Relaxed crystal structures

CsNaVSe3 (Cmcm), relaxed in r2SCAN+rVV10:
{"group": "Cmcm", "cell": {"a": 7.456, "b": 13.227, "c": 7.06}, "sites": [["Cs", "4c", 0, 0.2489, 0.25], ["Na", "4c", 0, 0.5612, 0.25], ["V", "4c", 0, 0.9438, 0.25], ["Se", "4c", 0, 0.7735, 0.25], ["Se", "8e", 0.2151, 0, 0]]}

VSe (P4/nmm), relaxed in r2SCAN+rVV10:
{"group": "P4/nmm", "origin": 2, "cell": {"a": 3.75, "c": 6.014}, "sites": [["V", "2a", 0.75, 0.25, 0], ["Se", "2c", 0.25, 0.25, 0.2721]]}

VSe (P63/mmc), no spin, relaxed in r2SCAN+rVV10:
{"group": "P6_3/mmc", "cell": {"a": 3.342, "c": 6.37}, "sites": [["V", "2a", 0, 0, 0], ["Se", "2c", "1/3", "2/3", 0.25]]}

NaCaV2Se4 (P2/m), relaxed in r2SCAN+rVV10:
{"group": "P2/m", "cell": {"a": 6.753, "b": 3.847, "c": 6.865, "beta": 108.76}, "sites": [["V", "1a", 0, 0, 0], ["V", "1e", 0.5, 0.5, 0], ["Na", "1g", 0.5, 0, 0.5], ["Ca", "1f", 0, 0.5, 0.5], ["Se", "2m", 0.739, 0, 0.2173], ["Se", "2n", 0.2382, 0.5, 0.2126]]}

NaSc2VSe4 (P2/m), relaxed in r2SCAN+rVV10:
{"group": "P2/m", "cell": {"a": 6.717, "b": 3.862, "c": 6.716, "beta": 109.15}, "sites": [["Sc", "1a", 0, 0, 0], ["Sc", "1e", 0.5, 0.5, 0], ["Na", "1g", 0.5, 0, 0.5], ["V", "1f", 0, 0.5, 0.5], ["Se", "2m", 0.7615, 0, 0.2535], ["Se", "2n", 0.2377, 0.5, 0.2421]]}

Na2VSe2 (P-3m1), relaxed in r2SCAN+rVV10:
{"group": "P-3m1", "cell": {"a": 4.256, "c": 6.883}, "sites": [["V", "1a", 0, 0, 0], ["Se", "2d", "1/3", "2/3", 0.1922], ["Na", "2d", "1/3", "2/3", 0.6386]]}

NaZr2VSe4 (R-3m), relaxed in r2SCAN+rVV10:
{"group": "R-3m", "cell": {"a": 3.72, "c": 41.106}, "sites": [["V", "3a", 0, 0, 0], ["Na", "3b", 0, 0, 0.5], ["Zr", "6c", 0, 0, 0.0787], ["Se", "6c", 0, 0, 0.3697], ["Se", "6c", 0, 0, 0.2143]]}

NaTi2VSe4 (P-3m1), relaxed in r2SCAN+rVV10:
{"group": "P-3m1", "cell": {"a": 3.761, "c": 12.94}, "sites": [["V", "1a", 0, 0, 0], ["Na", "1b", 0, 0, 0.5], ["Ti", "2c", 0, 0, 0.234], ["Se", "2d", "1/3", "2/3", 0.1123], ["Se", "2d", "1/3", "2/3", 0.6538]]}

NaTi2VSe4 (C2/m), relaxed in r2SCAN:
{"group": "I2/m", "cell": {"a": 6.498, "b": 3.735, "c": 12.931, "beta": 89.7}, "sites": [["V", "2a", 0, 0, 0], ["Na", "2c", 0, 0, 0.5], ["Ti", "4i", 0.0006, 0, 0.2513], ["Se", "4i", 0.3408, 0, 0.3718], ["Se", "4i", 0.3211, 0, 0.8664]]}

NaV3Se4 (C2/m), relaxed in r2SCAN:
{"group": "I2/m", "cell": {"a": 6.637, "b": 3.726, "c": 12.48, "beta": 89.32}, "sites": [["V", "2a", 0, 0, 0], ["Na", "2c", 0, 0, 0.5], ["V", "4i", -0.01, 0, 0.2515], ["Se", "4i", 0.3418, 0, 0.3693], ["Se", "4i", 0.318, 0, 0.8675]]}

NaV3Se4 (C2/m), relaxed in r2SCAN+rVV10:
{"group": "I2/m", "cell": {"a": 6.6, "b": 3.705, "c": 12.432, "beta": 89.41}, "sites": [["V", "2a", 0, 0, 0], ["Na", "2c", 0, 0, 0.5], ["V", "4i", -0.0092, 0, 0.2518], ["Se", "4i", 0.3411, 0, 0.3695], ["Se", "4i", 0.3181, 0, 0.8678]]}
